Relaxed structures: Pd3Zr on amorphous SiO2

The learned potential PET-MAD made the oxide and the electrode by melting and quenching. DFT then relaxed the atoms toward forces of 0.1 eV/Å.

A periodic stack of oxide and electrode (O68Pd54Si34Zr18), relaxed in r2SCAN:
174
Lattice="10.5 0 0 0 10.5 0 0 0 24.951" pbc="T T T"
Si 6.47 5.046 0.276
Si 3.685 6.126 0.411
O 8.818 2.82 0.488
O 2.848 4.779 0.812
O 5.212 5.863 0.811
Si 3.893 0.431 0.904
Si 0.201 7.307 0.883
O 9.08 7.442 0.928
O 5.244 9.998 0.873
O 0.505 5.72 0.996
O 7.831 10.175 0.963
O 3.234 7.427 1.226
O 2.609 10.007 1.21
O 0.764 3.043 1.274
O 7.61 5.181 1.425
Si 1.425 4.52 1.548
Si 9.774 2.557 1.77
Si 8.258 6.542 2.002
Si 2.506 8.619 2.017
O 3.978 1.583 2.055
O 0.94 8.168 2.063
O 9.63 0.998 2.29
Si 8.141 0.293 2.425
O 7.169 1.556 2.678
O 7.071 7.404 2.671
O 9.301 3.533 2.966
O 9.402 6.276 3.104
O 1.516 4.56 3.164
O 5.463 3.404 3.405
O 3.294 8.951 3.412
Si 4.273 2.236 3.524
O 7.807 9.717 3.609
O 3.294 6.458 3.93
Si 6.575 2.306 3.982
Si 7.161 8.264 4.042
O 2.893 2.625 4.274
Si 3.986 7.884 4.434
O 5.302 1.336 4.498
Si 1.709 3.712 4.537
Si 9.266 3.55 4.585
O 5.59 8.198 4.587
Si 9.513 6.502 4.696
O 7.844 2.758 4.914
O 0.283 3.005 4.979
O 0.574 6.9 5.022
O 8.3 7.574 5.027
Si 2.157 6.44 5.187
O 9.137 5.018 5.271
O 2.122 4.862 5.618
O 3.052 7.732 5.832
Pd 4.044 1.191 7.161
Pd 6.827 4.743 7.242
Pd 3.09 9.043 7.815
Pd 7.938 9.026 7.794
Pd 6.753 2.037 7.936
Pd 0.15 2.11 7.868
Pd 0.199 9.764 7.974
Pd 0.024 7.014 8.274
Pd 3.153 3.487 8.425
Zr 5.704 10.071 8.373
Pd 2.871 6.187 8.528
Pd 5.35 7.367 8.587
Pd 0.671 4.55 8.802
Pd 7.914 6.51 8.891
Zr 2.081 0.844 9.092
Zr 8.798 0.864 9.243
Pd 8.53 3.733 9.194
Zr 5.488 4.467 9.275
Pd 4.709 1.657 9.763
Zr 1.642 8.07 9.907
Pd 9.25 8.732 10.119
Pd 4.081 9.327 10.416
Pd 0.057 2.521 10.678
Zr 9.707 5.677 10.707
Pd 6.784 10.25 10.857
Zr 2.21 4.368 10.963
Pd 4.157 6.469 10.98
Zr 6.735 7.708 10.961
Pd 7.035 2.388 11.083
Pd 7.061 5.13 11.423
Pd 0.888 10.143 11.368
Pd 2.607 1.754 11.519
Pd 4.713 3.611 11.816
Pd 8.982 0.674 12.282
Pd 1.431 7.177 12.265
Pd 4.779 0.587 12.436
Pd 8.856 3.512 12.64
Pd 9.507 8.286 12.665
Zr 3.763 8.425 12.953
Pd 0.475 4.985 13.332
Pd 3.263 5.318 13.329
Pd 0.625 2.168 13.368
Pd 5.678 6.579 13.406
Pd 7.008 9.094 13.486
Zr 6.831 1.419 13.832
Zr 8.41 6.263 13.809
Pd 2.189 10.472 13.795
Pd 6.383 4.018 13.949
Zr 3.41 2.513 14.047
Zr 10.017 10.402 14.635
Pd 0.958 8.065 14.747
Pd 4.742 10.079 14.955
Zr 9.577 3.371 15.241
Pd 3.445 7.128 15.424
Pd 2.02 4.513 15.515
Pd 8.695 8.191 15.686
Zr 6.009 7.907 15.787
Zr 4.766 4.722 15.947
Pd 7.315 0.003 15.991
Pd 1.681 1.689 16.057
Pd 10.183 5.957 16.056
Pd 4.598 1.898 16.236
Pd 7.461 5.547 16.227
Pd 7.194 2.704 16.251
Zr 2.486 9.649 16.389
Pd 9.541 1.264 16.843
Pd 0.328 8.466 17.419
Pd 0.391 3.666 17.525
Zr 1.843 6.215 17.644
Pd 3.171 3.67 17.749
Pd 4.688 6.614 17.828
Pd 2.78 8.414 18.732
O 7.304 9.995 19.129
O 9.246 1.306 19.383
O 1.706 1.588 19.578
O 6.482 7.153 19.626
O 6.837 2.21 19.837
O 4.283 2.429 19.83
O 1.364 5.715 19.847
Si 7.765 0.883 19.946
Si 6.86 8.69 20.036
Si 0.143 1.771 20.081
O 5.7 4.648 20.314
Si 5.629 3.032 20.538
O 10.478 3.373 20.5
Si 2.924 1.998 20.598
Si 1.188 4.37 20.92
Si 6.343 6.035 20.876
O 5.819 9.384 21.131
Si 1.487 6.769 21.195
O 8.025 8.517 21.209
O 0.17 0.79 21.349
O 2.431 3.405 21.289
O 3.032 7.18 21.309
O 7.788 5.592 21.484
O 7.753 0.54 21.57
O 3.291 0.845 21.67
O 0.591 8.013 21.687
O 5.443 6.814 21.995
O 1.069 5.462 22.128
Si 7.168 9.605 22.108
O 5.478 2.76 22.15
Si 4.042 7.447 22.552
Si 0.155 0.485 22.903
O 7.861 2.811 22.989
Si 8.409 5.717 22.987
O 3.855 9.026 22.997
Si 3.151 0.009 23.055
O 9.106 7.129 23.131
Si 10.277 8.191 23.096
O 9.676 9.712 23.201
O 1.574 10.387 23.357
Si 6.354 2.588 23.502
O 9.482 4.575 23.48
O 10.307 1.903 23.596
O 6.866 9.267 23.651
O 3.6 6.497 23.788
Si 9.182 3.03 23.875
O 7.116 5.746 23.937
O 6.344 1.147 24.177
O 3.704 0.911 24.305
O 0.704 7.878 24.398
O 5.971 3.591 24.719
Si 6.571 10.25 24.919

A periodic stack of oxide and electrode (O68Pd54Si34Zr18), relaxed in r2SCAN:
174
Lattice="10.5 0 0 0 10.5 0 0 0 26.5306" pbc="T T T"
O 2.289 7.391 0.066
O 6.858 7.621 0.065
O 5.494 5.28 0.212
Si 3.515 8.344 0.512
Si 5.267 3.768 0.753
O 9.334 3.987 0.877
Si 0.262 4.755 0.976
Si 5.942 6.649 0.97
O 6.732 3.185 1.078
O 1.524 3.763 1.24
O 7.467 9.952 1.225
O 4.597 7.473 1.344
O 3.078 9.573 1.46
Si 8.189 3.251 1.765
O 8.69 1.74 1.961
O 4.175 3.817 1.959
O 2.719 1.598 2.125
Si 2.685 3.209 2.219
O 0.115 5.815 2.193
O 6.808 6.251 2.272
Si 8.302 0.231 2.353
O 9.675 9.926 2.579
Si 2.882 0.093 2.683
O 7.951 4.019 3.176
O 1.606 10.141 3.537
Si 7.408 5.502 3.577
O 7.422 0.266 3.694
O 2.314 3.678 3.714
Si 10.322 6.375 3.679
O 4.118 0.07 3.751
O 0.295 7.899 3.76
Si 0.166 9.482 3.761
O 8.749 6.28 4.082
O 0.326 2.029 4.725
O 6.213 5.415 4.653
O 0.784 5.602 4.725
Si 2.153 4.777 4.882
O 3.48 5.68 4.913
Si 7.104 0.535 5.245
Si 4.268 0.681 5.239
O 10.105 9.992 5.201
O 5.721 1.419 5.337
Si 4.969 5.999 5.535
O 2.981 1.578 5.609
O 5.143 7.617 5.564
Si 9.975 1.013 5.737
O 8.392 1.303 5.921
Si 1.527 2.236 5.86
O 6.797 9.601 5.929
O 1.849 3.801 6.191
O 4.307 10.055 6.443
Si 5.509 8.807 6.635
O 0.583 1.372 6.943
O 4.972 5.282 6.967
Pd 2.185 7.259 8.416
Pd 1.688 4.512 8.515
Zr 4.28 0.227 8.742
Pd 7.071 9.842 8.687
Zr 4.283 5.407 8.811
Pd 7.605 6.901 8.813
Pd 5.065 8.081 8.77
Pd 9.672 8.936 8.906
Pd 1.745 9.883 8.957
Zr 10.191 6.271 9.207
Pd 8.982 1.156 9.446
Pd 6.345 1.828 9.522
Pd 1.077 2.018 9.527
Pd 3.696 2.732 9.548
Pd 9.339 3.933 9.617
Pd 6.544 4.553 9.671
Zr 2.866 8.232 10.744
Pd 2.006 5.724 10.83
Zr 7.865 8.526 10.885
Pd 5.602 6.885 11.052
Pd 5.301 9.692 11.066
Zr 0.08 0.008 11.169
Pd 2.863 0.541 11.278
Pd 8.371 5.883 11.354
Pd 10.485 7.727 11.431
Pd 4.471 4.444 11.607
Zr 1.912 3.21 11.745
Pd 7.63 0.661 11.803
Zr 5.17 1.879 11.908
Pd 9.877 2.575 11.858
Pd 7.305 3.402 11.938
Pd 3.764 6.952 13.144
Pd 6.591 8.362 13.247
Zr 6.295 5.598 13.335
Pd 1.077 5.949 13.324
Pd 1.475 8.678 13.391
Pd 9.149 9.682 13.428
Pd 0.891 0.803 13.526
Zr 3.992 9.602 13.48
Pd 8.943 4.548 13.716
Pd 3.371 1.806 13.858
Zr 9.205 7.13 13.936
Pd 3.285 4.507 14.177
Pd 6.129 0.403 14.342
Zr 8.622 1.831 14.252
Pd 0.772 3.359 14.257
Pd 6.022 3.194 14.461
Pd 5.285 7.256 15.488
Zr 2.338 7.21 15.62
Pd 2.407 10.149 15.566
Pd 10.453 8.627 15.739
Pd 7.627 8.665 15.743
Pd 7.468 5.342 15.835
Pd 0.014 5.659 15.878
Pd 4.555 1.856 16.239
Pd 0.06 0.854 16.276
Pd 9.365 3.301 16.438
Zr 4.498 4.902 16.395
Zr 1.893 2.744 16.524
Pd 7.87 0.742 16.633
Zr 4.826 9.677 16.741
Zr 6.873 2.98 17.279
Zr 8.896 6.982 17.52
Pd 2.128 5.248 17.621
Pd 1.632 8.924 17.806
Pd 3.932 7.431 17.976
Pd 2.887 0.815 18.054
Pd 6.186 5.79 18.149
Pd 9.325 9.458 18.065
Pd 6.574 8.597 18.264
Pd 4.313 3.369 18.477
Pd 5.742 0.863 18.56
O 9.39 6.507 19.325
Si 1.075 8.791 19.995
O 1.117 2.076 20.245
O 0.521 4.759 20.345
O 10.076 9.387 20.501
Si 10.311 6.211 20.595
O 2.102 9.967 20.683
O 0.99 7.324 20.787
O 9.275 2.92 21.035
Si 0.332 3.305 21.004
Si 1.696 0.914 21.282
O 6.709 2.737 21.54
O 8.353 0.479 21.587
Si 8.181 2.049 21.829
O 9.288 6.132 21.862
Si 9.695 10.119 21.892
O 2.892 1.739 22.032
O 3.901 7.05 21.967
O 6.757 7.209 22.114
O 0.435 0.602 22.292
O 3.374 4.465 22.426
O 0.96 3.415 22.516
Si 2.522 3.13 22.83
Si 7.961 6.296 22.764
Si 5.292 7.459 22.777
Si 6.794 3.375 23.079
O 7.259 4.896 23.101
Si 3.543 5.916 23.136
O 9.415 9.136 23.119
O 5.213 8.984 23.296
O 8.101 2.431 23.438
O 5.472 3.133 23.924
O 4.953 6.299 23.924
O 2.334 6.102 24.193
O 8.452 6.972 24.153
O 2.884 2.832 24.374
Si 9.452 8.215 24.435
O 4.465 0.739 24.469
O 0.46 7.761 24.726
Si 5.077 9.776 24.695
Si 4.368 2.309 24.764
O 6.537 9.937 25.348
Si 1.435 6.683 25.412
O 4.122 8.937 25.678
O 8.931 8.996 25.752
O 0.561 5.514 26.112
O 4.602 2.691 26.293
Si 7.454 9.112 26.384

A periodic stack of oxide and electrode (O68Pd54Si34Zr18), relaxed in r2SCAN:
174
Lattice="10.5 0 0 0 10.5 0 0 0 27.8074" pbc="T T T"
O 4.692 2.294 0.113
O 7.756 9.229 0.653
Si 9.167 8.434 0.84
O 2.604 1.116 1.109
Si 6.269 9.699 1.058
Si 5.279 2.13 1.605
O 10.066 9.515 1.595
O 6.085 0.727 1.692
O 9.377 7.067 1.736
O 5.904 8.559 2.121
O 5.909 3.55 2.184
O 0.478 1.227 2.35
O 1.492 6.868 2.412
O 3.653 5.189 2.495
Si 2.081 1.55 2.618
O 3.971 2.411 2.682
Si 10.029 0.048 2.807
Si 10.439 6.507 2.85
Si 4.545 3.958 3.057
O 10.375 4.898 3.057
Si 2.862 6.457 3.193
O 8.562 0.627 3.289
O 1.675 3 3.335
O 3.925 7.652 3.403
Si 5.444 8.177 3.585
O 2.611 0.421 3.702
Si 0.327 3.651 4.004
O 0.127 9.817 4.119
O 9.451 2.835 4.313
O 6.399 7.082 4.35
O 10.045 7.13 4.299
O 5.599 9.525 4.482
Si 8.488 1.565 4.637
O 4.775 4.222 4.615
O 2.38 6.084 4.671
O 6.935 1.947 5.034
Si 2.916 0.392 5.292
O 4.066 1.564 5.442
O 0.904 4.068 5.476
Si 0.021 10.217 5.68
O 9.232 0.718 5.842
Si 9.949 7.257 5.906
Si 5.599 1.797 6.007
Si 1.787 5.33 5.959
Si 6.712 6.941 5.958
O 3.624 9.597 6.028
O 1.446 0.469 6.057
Si 5.256 9.521 6.08
Si 4.756 4.525 6.223
O 8.34 6.904 6.265
O 10.234 8.787 6.406
O 5.884 5.658 6.499
O 0.641 6.342 6.591
O 3.213 4.882 6.706
O 5.993 8.222 6.692
O 5.87 0.37 6.779
O 5.379 3.155 6.879
Pd 8.774 0.858 8.81
Pd 8.594 7.478 8.772
Pd 10.322 2.999 9.099
Pd 6.036 0.456 9.244
Pd 0.275 9.299 9.349
Zr 1.641 1.24 9.486
Pd 7.466 3.437 9.478
Pd 2.56 3.907 9.559
Pd 0.044 5.517 9.725
Pd 3.383 9.915 9.719
Pd 2.185 7.33 9.814
Pd 5.724 8.202 9.908
Zr 7.134 6.06 10.397
Zr 4.823 2.446 10.486
Zr 8.134 9.55 10.473
Pd 4.484 5.665 10.564
Pd 10.113 0.919 11.22
Pd 9.514 7.386 11.262
Pd 7.422 1.496 11.484
Zr 9.209 3.694 11.537
Pd 1.208 3.141 11.756
Zr 1.315 9.151 11.774
Pd 5.254 10.327 11.824
Pd 2.8 1.017 11.941
Zr 1.776 5.798 11.878
Pd 3.816 8.016 11.859
Pd 6.366 4.073 12.011
Pd 6.901 8.089 12.422
Pd 3.669 3.888 12.458
Pd 8.171 5.781 13.056
Pd 9.422 9.546 13.104
Zr 5.086 6.136 13.455
Pd 5.317 2.047 13.658
Pd 10.457 7.042 13.681
Zr 6.975 0.076 13.855
Zr 0.127 1.458 13.867
Pd 8.202 2.561 13.922
Pd 0.098 4.274 14.022
Pd 2.518 7.498 14.161
Pd 2.421 10.096 14.182
Pd 4.935 8.792 14.314
Pd 2.722 2.335 14.456
Pd 2.739 5.017 14.733
Pd 6.514 4.37 14.774
Pd 8.092 8.081 14.909
Zr 0.382 8.852 15.585
Zr 8.894 5.577 15.723
Pd 8.93 0.162 15.821
Zr 4.116 0.484 16.041
Pd 6.497 1.905 16.237
Pd 6.149 6.734 16.173
Pd 1.194 0.917 16.357
Zr 1.249 3.622 16.387
Zr 4.578 3.974 16.538
Pd 1.04 6.457 16.451
Pd 6.493 9.535 16.53
Pd 9.317 2.655 16.607
Zr 3.632 7.409 16.643
Pd 7.3 4.485 17.418
Pd 9.106 7.549 17.437
Pd 2.598 9.56 17.868
Pd 10.093 4.829 18.145
Pd 2.854 2.156 18.182
Pd 10.239 9.989 18.179
Pd 2.491 4.978 18.256
Pd 4.987 0.465 18.463
Zr 7.682 0.635 18.464
Pd 5.068 5.708 18.462
Pd 5.059 8.355 18.479
Pd 5.414 3.016 18.751
Zr 0.301 1.972 18.961
Pd 8.39 2.985 19.35
O 7.521 0.244 20.415
Si 0.092 9.703 20.423
O 0.312 0.878 20.927
O 1.5 9.11 21.046
O 6.826 8.324 21.142
O 9.393 9.194 21.453
Si 7.811 9.601 21.494
O 2.569 6.763 21.592
O 5.142 6.282 21.745
O 4.181 8.766 21.657
Si 2.602 8.361 21.916
Si 5.522 7.863 21.974
O 0.922 3.021 22.104
O 3.181 4.362 22.339
Si 0.432 1.509 22.414
Si 3.694 5.89 22.38
O 7.432 10.049 23.025
Si 1.785 3.998 23.075
O 9.619 1.363 23.401
O 1.359 0.655 23.477
O 0.908 5.306 23.497
O 2.321 8.498 23.527
O 5.89 8.045 23.552
O 3.752 6.367 23.948
Si 6.726 9.246 24.239
O 2.104 3.206 24.446
Si 0.091 0.642 24.556
Si 2.939 7.559 24.705
O 9.819 6.911 24.903
Si 0.57 5.876 24.995
O 10.212 9.676 25.091
O 5.69 10.164 25.097
O 7.836 8.627 25.247
O 1.789 6.791 25.558
Si 9.389 8.34 25.571
O 0.306 1.742 25.741
O 3.78 8.459 25.748
Si 1.226 3.099 25.806
O 0.406 4.519 25.925
Si 4.542 9.813 26.193
O 3.465 0.521 26.419
O 2.271 2.874 27.011
O 9.655 8.132 27.15
Si 3.223 1.679 27.536
O 5.276 9.58 27.615
